Relaxed structures: Ti4GaAlN2

In Ti4GaAlN2, every Ti atom was replaced by Mn or Fe. Each began in the structure of Ti4GaAlN2, and the atoms and the lattice relaxed within its symmetry.

Ti4GaAlN2 (P-6m2), relaxed in PBEsol (VASP):
{"group": "P-6m2", "cell": {"a": 2.972, "c": 13.357}, "sites": [["Al", "1b", 0, 0, 0.5], ["Ga", "1e", "2/3", "1/3", 0], ["N", "2h", "1/3", "2/3", 0.2469], ["Ti", "2g", 0, 0, 0.1613], ["Ti", "2i", "2/3", "1/3", 0.3332]]}

Ti4GaAlN2 (P-6m2), relaxed in optPBE-vdW (VASP):
{"group": "P-6m2", "cell": {"a": 3.014, "c": 13.482}, "sites": [["Al", "1b", 0, 0, 0.5], ["Ga", "1e", "2/3", "1/3", 0], ["N", "2h", "1/3", "2/3", 0.2473], ["Ti", "2g", 0, 0, 0.1614], ["Ti", "2i", "2/3", "1/3", 0.3341]]}

Ti4GaAlN2 (P-6m2), relaxed in OFR2 (VASP):
{"group": "P-6m2", "cell": {"a": 2.978, "c": 13.377}, "sites": [["Al", "1b", 0, 0, 0.5], ["Ga", "1e", "2/3", "1/3", 0], ["N", "2h", "1/3", "2/3", 0.2467], ["Ti", "2g", 0, 0, 0.1605], ["Ti", "2i", "2/3", "1/3", 0.3338]]}

Mn4GaAlN2 (P-6m2), spin-polarized, relaxed in optPBE-vdW (VASP):
{"group": "P-6m2", "cell": {"a": 2.831, "c": 12.574}, "sites": [["Al", "1b", 0, 0, 0.5], ["Ga", "1e", "2/3", "1/3", 0], ["Mn", "2g", 0, 0, 0.1624], ["Mn", "2i", "2/3", "1/3", 0.3369], ["N", "2h", "1/3", "2/3", 0.2493]]}

Mn4GaAlN2 (P-6m2), spin-polarized, relaxed in r2SCAN (VASP) (doubtful):
{"group": "P-6m2", "cell": {"a": 2.874, "c": 12.964}, "sites": [["Al", "1b", 0, 0, 0.5], ["Ga", "1e", "2/3", "1/3", 0], ["Mn", "2g", 0, 0, 0.1587], ["Mn", "2i", "2/3", "1/3", 0.3375], ["N", "2h", "1/3", "2/3", 0.2491]]}

Fe4GaAlN2 (P-6m2), spin-polarized, relaxed in optPBE-vdW (VASP):
{"group": "P-6m2", "cell": {"a": 2.869, "c": 11.943}, "sites": [["Al", "1b", 0, 0, 0.5], ["Fe", "2g", 0, 0, 0.167], ["Fe", "2i", "2/3", "1/3", 0.3329], ["Ga", "1e", "2/3", "1/3", 0], ["N", "2h", "1/3", "2/3", 0.2478]]}

Mn4GaAlN2 (P-6m2), held on the lattice of Ti4GaAlN2, spin-polarized, relaxed in PBEsol (VASP):
{"group": "P-6m2", "cell": {"a": 2.972, "c": 13.357}, "sites": [["Al", "1b", 0, 0, 0.5], ["Ga", "1e", "2/3", "1/3", 0], ["Mn", "2g", 0, 0, 0.1697], ["Mn", "2i", "2/3", "1/3", 0.3279], ["N", "2h", "1/3", "2/3", 0.2489]]}

Mn4GaAlN2 (P-6m2), held on the lattice of Ti4GaAlN2, spin-polarized, relaxed in optPBE-vdW (VASP):
{"group": "P-6m2", "cell": {"a": 3.014, "c": 13.482}, "sites": [["Al", "1b", 0, 0, 0.5], ["Ga", "1e", "2/3", "1/3", 0], ["Mn", "2g", 0, 0, 0.1669], ["Mn", "2i", "2/3", "1/3", 0.3333], ["N", "2h", "1/3", "2/3", 0.2491]]}

Mn4GaAlN2 (P-6m2), held on the lattice of Ti4GaAlN2, spin-polarized, relaxed in r2SCAN (VASP) (doubtful):
{"group": "P-6m2", "cell": {"a": 2.991, "c": 13.436}, "sites": [["Al", "1b", 0, 0, 0.5], ["Ga", "1e", "2/3", "1/3", 0], ["Mn", "2g", 0, 0, 0.1619], ["Mn", "2i", "2/3", "1/3", 0.3374], ["N", "2h", "1/3", "2/3", 0.2486]]}
